Relaxed structures from a DFT study of a neutral C atom on As's site in clean GaAs(001)-β2(2×4)

They can include metastable forms and reference structures, such as a clean host or a free molecule. Learned potentials proposed many of the starting structures, and made any amorphous part.

A slab (As87CGa76H24, net moment 1 μB), relaxed in r2SCAN+rVV10 with the first 56 atoms held:
188
Lattice="15.9741 0 0 0 15.9741 0 0 0 27.5" pbc="T T F"
H 0.833 0 6
H 3.16 0 6
H 7.154 0 6
H 8.82 0 6
H 11.147 0 6
H 15.141 0 6
H 3.16 3.994 6
H 4.827 3.994 6
H 7.154 3.994 6
H 11.147 3.994 6
H 12.814 3.994 6
H 15.141 3.994 6
H 0.833 7.987 6
H 3.16 7.987 6
H 7.154 7.987 6
H 8.82 7.987 6
H 11.147 7.987 6
H 15.141 7.987 6
H 3.16 11.981 6
H 4.827 11.981 6
H 7.154 11.981 6
H 11.147 11.981 6
H 12.814 11.981 6
H 15.141 11.981 6
As 1.997 0 6.994
As 5.99 0 6.994
As 9.984 0 6.994
As 13.977 0 6.994
As 1.997 3.994 6.994
As 5.99 3.994 6.994
As 9.984 3.994 6.994
As 13.977 3.994 6.994
As 1.997 7.987 6.994
As 5.99 7.987 6.994
As 9.984 7.987 6.994
As 13.977 7.987 6.994
As 1.997 11.981 6.994
As 5.99 11.981 6.994
As 9.984 11.981 6.994
As 13.977 11.981 6.994
Ga 1.997 1.997 8.406
Ga 5.99 1.997 8.406
Ga 9.984 1.997 8.406
Ga 13.977 1.997 8.406
Ga 1.997 5.99 8.406
Ga 5.99 5.99 8.406
Ga 9.984 5.99 8.406
Ga 13.977 5.99 8.406
Ga 1.997 9.984 8.406
Ga 5.99 9.984 8.406
Ga 9.984 9.984 8.406
Ga 13.977 9.984 8.406
Ga 1.997 13.977 8.406
Ga 5.99 13.977 8.406
Ga 9.984 13.977 8.406
Ga 13.977 13.977 8.406
As 0.018 2.018 9.809
As 4.006 1.96 9.818
As 8.011 2.022 9.818
As 11.999 1.96 9.811
As 0.003 6.039 9.826
As 4.014 6.03 9.796
As 8.003 5.969 9.796
As 12.021 6.093 9.832
As 0.002 9.936 9.837
As 4.005 9.947 9.817
As 12.022 9.883 9.843
As 8.013 10.006 9.817
As 0.018 13.955 9.8
As 4.014 14.015 9.798
As 8.002 13.95 9.798
As 11.998 14.014 9.802
Ga 12.048 4.027 11.135
Ga 12.049 11.959 11.139
Ga 0.052 4.026 11.191
Ga 4.02 4.01 11.175
Ga 8.09 4.01 11.235
Ga 8.087 7.973 11.21
Ga 0.051 11.959 11.194
Ga 4.019 11.994 11.177
Ga 8.092 11.992 11.238
Ga 0.034 15.967 11.209
Ga 8.04 15.959 11.203
Ga 4.033 7.974 11.265
Ga 4.078 15.96 11.262
Ga 12.079 15.968 11.263
Ga 12.384 7.979 11.443
Ga 15.701 7.979 11.417
As 2.042 4.046 12.595
As 6.041 3.998 12.561
As 10.092 4.043 12.6
As 14.026 4.115 12.561
As 1.963 7.958 12.601
As 6.071 7.984 12.632
As 10.134 7.958 12.596
C 14.05 7.974 12.61
As 14.025 11.893 12.566
As 2.041 11.997 12.599
As 6.041 11.978 12.562
As 10.093 11.997 12.605
As 2.047 15.942 12.626
As 10.041 15.941 12.626
As 6.072 15.972 12.653
As 14.056 15.956 12.676
Ga 14.038 9.677 13.734
Ga 14.04 6.301 13.795
Ga 2.078 2.029 13.94
Ga 10.017 2.026 13.942
Ga 6.05 2.035 14.009
Ga 14.036 2.102 13.958
Ga 6.052 5.964 14.006
Ga 2.067 9.978 13.961
Ga 6.051 10.008 14.006
Ga 10.032 9.974 13.96
Ga 6.051 13.937 14.009
Ga 14.037 13.87 14.034
Ga 1.976 6 14.092
Ga 10.124 6.001 14.089
Ga 1.981 13.946 14.085
Ga 10.116 13.946 14.087
As 0.035 9.989 15.239
As 12.066 9.976 15.24
As 12 2.044 15.307
As 0.098 2.057 15.306
As 4.046 2.056 15.389
As 8.052 2.063 15.392
As 4.045 5.942 15.402
As 8.058 5.934 15.403
As 4.049 10.031 15.389
As 8.053 10.039 15.39
As 4.044 13.918 15.405
As 8.056 13.91 15.409
As 12.177 6.01 15.46
As 15.899 6.006 15.463
As 12.119 13.942 15.55
As 15.955 13.937 15.55
Ga 4.029 0.004 16.688
Ga 8.067 0.003 16.682
Ga 4.034 7.99 16.702
Ga 8.064 7.989 16.694
Ga 15.797 8.109 16.749
Ga 12.292 0.127 16.765
Ga 15.782 0.131 16.757
Ga 12.275 8.104 16.757
Ga 12.233 3.921 16.853
Ga 15.841 3.924 16.862
Ga 4.098 3.999 16.909
Ga 8.003 4 16.917
Ga 12.236 11.815 16.86
Ga 15.838 11.818 16.868
Ga 4.099 11.969 16.911
Ga 8.002 11.968 16.919
As 1.935 0.016 18.025
As 6.049 0.005 18.011
As 10.159 0.017 18.024
As 1.942 8.004 18.039
As 6.051 7.991 18.028
As 10.153 8.004 18.037
As 2.037 4.002 18.314
As 10.066 4.003 18.317
As 2.039 11.953 18.315
As 10.065 11.954 18.318
As 14.039 0.742 18.37
As 14.034 3.272 18.406
As 6.048 3.99 18.45
As 14.039 8.682 18.363
As 14.034 11.204 18.426
As 6.048 11.969 18.452
Ga 2.644 1.871 19.387
Ga 9.453 1.872 19.387
Ga 2.641 6.132 19.382
Ga 9.456 6.133 19.382
Ga 2.659 9.844 19.411
Ga 9.438 9.845 19.411
Ga 2.63 14.106 19.358
Ga 9.468 14.106 19.358
Ga 6.047 1.78 19.676
Ga 6.049 6.201 19.677
Ga 6.048 9.764 19.694
Ga 6.048 14.187 19.66
As 4.096 1.245 21.174
As 8 1.245 21.173
As 4.096 6.721 21.18
As 8.001 6.721 21.181
As 4.104 9.229 21.203
As 7.993 9.229 21.203
As 4.089 14.71 21.152
As 8.008 14.71 21.151

A slab (As87CGa76H24, net moment 1 μB), relaxed in r2SCAN+rVV10 with the first 56 atoms held:
188
Lattice="15.9741 0 0 0 15.9741 0 0 0 27.5" pbc="T T F"
H 0.833 0 6
H 3.16 0 6
H 7.154 0 6
H 8.82 0 6
H 11.147 0 6
H 15.141 0 6
H 3.16 3.994 6
H 4.827 3.994 6
H 7.154 3.994 6
H 11.147 3.994 6
H 12.814 3.994 6
H 15.141 3.994 6
H 0.833 7.987 6
H 3.16 7.987 6
H 7.154 7.987 6
H 8.82 7.987 6
H 11.147 7.987 6
H 15.141 7.987 6
H 3.16 11.981 6
H 4.827 11.981 6
H 7.154 11.981 6
H 11.147 11.981 6
H 12.814 11.981 6
H 15.141 11.981 6
As 1.997 0 6.994
As 5.99 0 6.994
As 9.984 0 6.994
As 13.977 0 6.994
As 1.997 3.994 6.994
As 5.99 3.994 6.994
As 9.984 3.994 6.994
As 13.977 3.994 6.994
As 1.997 7.987 6.994
As 5.99 7.987 6.994
As 9.984 7.987 6.994
As 13.977 7.987 6.994
As 1.997 11.981 6.994
As 5.99 11.981 6.994
As 9.984 11.981 6.994
As 13.977 11.981 6.994
Ga 1.997 1.997 8.406
Ga 5.99 1.997 8.406
Ga 9.984 1.997 8.406
Ga 13.977 1.997 8.406
Ga 1.997 5.99 8.406
Ga 5.99 5.99 8.406
Ga 9.984 5.99 8.406
Ga 13.977 5.99 8.406
Ga 1.997 9.984 8.406
Ga 5.99 9.984 8.406
Ga 9.984 9.984 8.406
Ga 13.977 9.984 8.406
Ga 1.997 13.977 8.406
Ga 5.99 13.977 8.406
Ga 9.984 13.977 8.406
Ga 13.977 13.977 8.406
As 4.005 1.958 9.816
As 8.013 2.018 9.818
As 12.024 2.027 9.848
As 0 2.068 9.842
As 0 5.919 9.831
As 4.013 6.03 9.795
As 8.004 5.966 9.796
As 12.022 5.962 9.837
As 4.006 9.944 9.818
As 11.999 9.938 9.81
As 0.018 9.996 9.808
As 8.011 10.006 9.818
As 0.018 13.968 9.798
As 4.014 14.02 9.798
As 8.002 13.954 9.798
As 11.998 14.028 9.8
Ga 0.014 0.02 11.193
Ga 12.092 0.024 11.242
Ga 3.974 4.008 11.172
Ga 8.136 4.007 11.232
Ga 0.015 7.956 11.19
Ga 8.045 7.971 11.207
Ga 12.09 7.953 11.239
Ga 0.074 11.987 11.21
Ga 4.025 11.996 11.169
Ga 8.087 11.995 11.233
Ga 12.029 11.988 11.153
Ga 8.047 15.959 11.211
Ga 4.07 7.971 11.266
Ga 4.068 15.962 11.268
Ga 12.359 4.003 11.384
Ga 15.716 4.002 11.413
As 6.041 3.993 12.538
C 14.033 4.008 12.548
As 6.07 0 12.649
As 1.954 4.024 12.565
As 10.169 4.024 12.582
As 2.035 7.941 12.617
As 10.051 7.939 12.619
As 6.07 7.979 12.649
As 2.055 12.015 12.605
As 6.041 11.979 12.562
As 10.081 12.014 12.611
As 14.026 12 12.56
As 2.033 15.955 12.622
As 10.054 15.957 12.624
As 14.053 0.079 12.672
As 14.053 7.877 12.666
Ga 14.033 2.362 13.741
Ga 14.034 5.619 13.804
Ga 2.077 9.99 13.942
Ga 10.019 9.987 13.944
Ga 2.062 2.04 13.953
Ga 6.048 2.04 14
Ga 10.028 2.038 13.961
Ga 6.05 5.942 14.001
Ga 6.049 10.011 14.008
Ga 14.033 9.982 13.958
Ga 6.05 13.943 14.007
Ga 14.035 13.977 14.034
Ga 1.972 5.942 14.084
Ga 10.12 5.942 14.091
Ga 1.98 13.969 14.087
Ga 10.118 13.97 14.089
As 0.035 2.087 15.243
As 12.06 2.076 15.244
As 0.096 10.022 15.307
As 11.999 10.009 15.311
As 4.045 2.055 15.381
As 8.049 2.062 15.388
As 4.041 5.925 15.395
As 8.053 5.919 15.402
As 4.045 10.028 15.388
As 8.051 10.037 15.39
As 4.043 13.924 15.404
As 8.055 13.917 15.406
As 12.172 5.912 15.465
As 15.899 5.908 15.464
As 15.954 13.949 15.551
As 12.119 13.953 15.553
Ga 4.028 0.01 16.689
Ga 8.064 0.008 16.684
Ga 12.314 0.16 16.721
Ga 15.757 0.163 16.712
Ga 4.027 7.977 16.688
Ga 8.066 7.978 16.683
Ga 12.311 8.055 16.714
Ga 15.761 8.06 16.704
Ga 12.197 3.872 16.893
Ga 15.873 3.874 16.898
Ga 4.098 3.987 16.91
Ga 7.998 3.987 16.921
Ga 12.207 11.848 16.912
Ga 15.863 11.851 16.917
Ga 4.096 11.973 16.903
Ga 8.001 11.973 16.912
As 1.921 0.034 18.006
As 6.047 0.007 18.014
As 10.17 0.036 18.005
As 1.918 7.973 18.006
As 6.047 7.981 18.012
As 10.173 7.973 18.006
As 2.051 3.977 18.332
As 10.048 3.979 18.337
As 14.039 8.661 18.344
As 2.047 11.964 18.324
As 10.052 11.966 18.33
As 14.038 0.724 18.364
As 14.033 3.246 18.42
As 14.034 11.188 18.432
As 6.046 11.968 18.443
As 6.045 3.982 18.453
Ga 2.623 14.128 19.348
Ga 9.471 14.13 19.349
Ga 2.654 1.854 19.401
Ga 9.439 1.855 19.401
Ga 2.637 6.123 19.372
Ga 9.454 6.123 19.373
Ga 2.636 9.822 19.378
Ga 9.455 9.823 19.378
Ga 6.045 1.775 19.685
Ga 6.046 6.196 19.668
Ga 6.045 9.759 19.672
Ga 6.045 14.184 19.656
As 4.084 14.701 21.147
As 8.007 14.702 21.147
As 4.099 1.233 21.189
As 7.992 1.234 21.189
As 4.092 6.72 21.166
As 7.999 6.72 21.167
As 4.091 9.226 21.169
As 7.999 9.226 21.169

A slab (As87CGa76H24, net moment 1 μB), relaxed in r2SCAN+rVV10 with the first 56 atoms held:
188
Lattice="15.9741 0 0 0 15.9741 0 0 0 27.5" pbc="T T F"
H 0.833 0 6
H 3.16 0 6
H 7.154 0 6
H 8.82 0 6
H 11.147 0 6
H 15.141 0 6
H 3.16 3.994 6
H 4.827 3.994 6
H 7.154 3.994 6
H 11.147 3.994 6
H 12.814 3.994 6
H 15.141 3.994 6
H 0.833 7.987 6
H 3.16 7.987 6
H 7.154 7.987 6
H 8.82 7.987 6
H 11.147 7.987 6
H 15.141 7.987 6
H 3.16 11.981 6
H 4.827 11.981 6
H 7.154 11.981 6
H 11.147 11.981 6
H 12.814 11.981 6
H 15.141 11.981 6
As 1.997 0 6.994
As 5.99 0 6.994
As 9.984 0 6.994
As 13.977 0 6.994
As 1.997 3.994 6.994
As 5.99 3.994 6.994
As 9.984 3.994 6.994
As 13.977 3.994 6.994
As 1.997 7.987 6.994
As 5.99 7.987 6.994
As 9.984 7.987 6.994
As 13.977 7.987 6.994
As 1.997 11.981 6.994
As 5.99 11.981 6.994
As 9.984 11.981 6.994
As 13.977 11.981 6.994
Ga 1.997 1.997 8.406
Ga 5.99 1.997 8.406
Ga 9.984 1.997 8.406
Ga 13.977 1.997 8.406
Ga 1.997 5.99 8.406
Ga 5.99 5.99 8.406
Ga 9.984 5.99 8.406
Ga 13.977 5.99 8.406
Ga 1.997 9.984 8.406
Ga 5.99 9.984 8.406
Ga 9.984 9.984 8.406
Ga 13.977 9.984 8.406
Ga 1.997 13.977 8.406
Ga 5.99 13.977 8.406
Ga 9.984 13.977 8.406
Ga 13.977 13.977 8.406
As 0.018 2.012 9.81
As 4.007 1.961 9.817
As 11.984 2.025 9.841
As 8.025 5.903 9.829
As 0.018 5.972 9.799
As 4.015 6.026 9.796
As 11.983 5.963 9.829
As 4.005 9.944 9.818
As 12 9.94 9.809
As 0.019 10.001 9.811
As 8.01 10.006 9.815
As 0.019 13.959 9.801
As 4.013 14.018 9.798
As 8.003 13.962 9.798
As 11.999 14.025 9.8
As 8.035 2.083 9.851
Ga 8.061 0.017 11.182
Ga 12.047 0.024 11.243
Ga 0.034 3.998 11.223
Ga 4.077 4.008 11.179
Ga 8.054 7.947 11.172
Ga 0.031 7.979 11.218
Ga 12.049 7.954 11.238
Ga 0.083 11.985 11.22
Ga 4.029 11.995 11.172
Ga 8.087 11.996 11.223
Ga 12.024 11.988 11.155
Ga 0.031 15.968 11.219
Ga 4.083 7.969 11.265
Ga 4.084 15.962 11.266
Ga 8.401 4.013 11.412
Ga 11.712 4.003 11.376
As 6.141 3.994 12.527
As 13.942 4.011 12.535
As 6.085 0.012 12.641
As 10.038 0.076 12.631
As 2.059 4.025 12.591
C 10.07 4.014 12.569
As 2.048 7.949 12.628
As 10.033 7.868 12.614
As 6.084 7.967 12.639
As 2.062 12.013 12.614
As 6.044 11.98 12.56
As 10.078 12.013 12.608
As 14.027 11.998 12.559
As 2.049 15.943 12.63
As 14.039 7.951 12.661
As 14.04 15.971 12.663
Ga 10.035 2.347 13.718
Ga 10.088 5.634 13.808
Ga 10.016 9.95 13.925
Ga 2.084 2.022 13.958
Ga 6.067 2.057 14.001
Ga 14.024 2.068 13.991
Ga 6.061 5.926 14.001
Ga 2.083 9.995 13.961
Ga 6.054 10.002 13.992
Ga 14.03 10.018 13.976
Ga 14.032 13.937 14.049
Ga 6.054 13.954 13.993
Ga 14.022 5.912 14.059
Ga 1.986 5.959 14.095
Ga 1.987 13.96 14.104
Ga 10.111 14.01 14.063
As 0.102 2.05 15.323
As 8.117 2.099 15.307
As 11.938 2.074 15.251
As 8.112 5.881 15.322
As 0.099 10.023 15.324
As 11.986 10.013 15.309
As 4.061 2.053 15.387
As 4.052 5.927 15.402
As 4.059 10.027 15.392
As 8.056 10.029 15.374
As 4.055 13.926 15.408
As 8.059 13.925 15.39
As 12.031 5.911 15.46
As 12.1 13.951 15.543
As 15.959 5.943 15.558
As 15.957 13.939 15.564
Ga 8.094 0.046 16.623
Ga 8.101 7.941 16.621
Ga 4.041 0.01 16.696
Ga 12.242 0.153 16.714
Ga 4.044 7.978 16.695
Ga 12.251 8.052 16.712
Ga 15.784 0.125 16.77
Ga 15.791 8.094 16.77
Ga 12.209 3.874 16.879
Ga 15.873 3.868 16.943
Ga 4.105 3.987 16.914
Ga 7.998 3.985 16.877
Ga 15.87 11.848 16.937
Ga 12.184 11.852 16.911
Ga 4.109 11.973 16.904
Ga 8.012 11.974 16.89
As 1.945 0.017 18.042
As 6.083 0.025 17.984
As 10.144 0.026 18.018
As 1.951 7.994 18.042
As 6.088 7.96 17.982
As 10.15 7.982 18.017
As 13.996 0.709 18.336
As 10.044 3.979 18.317
As 14.004 8.658 18.339
As 2.067 11.963 18.34
As 10.041 11.965 18.334
As 14.016 3.232 18.432
As 2.065 3.978 18.352
As 6.064 3.982 18.439
As 14.016 11.189 18.427
As 6.067 11.968 18.43
Ga 2.674 1.853 19.419
Ga 9.442 1.867 19.4
Ga 2.658 6.126 19.389
Ga 9.46 6.112 19.371
Ga 2.681 9.837 19.406
Ga 9.449 9.828 19.393
Ga 2.659 14.115 19.374
Ga 9.464 14.123 19.365
Ga 6.087 9.746 19.645
Ga 6.086 14.196 19.629
Ga 6.07 1.779 19.673
Ga 6.072 6.19 19.656
As 4.142 14.701 21.148
As 4.137 1.233 21.191
As 8.006 1.24 21.193
As 4.131 6.719 21.167
As 8.015 6.713 21.171
As 4.153 9.225 21.173
As 8.009 9.22 21.187
As 8.015 14.707 21.165
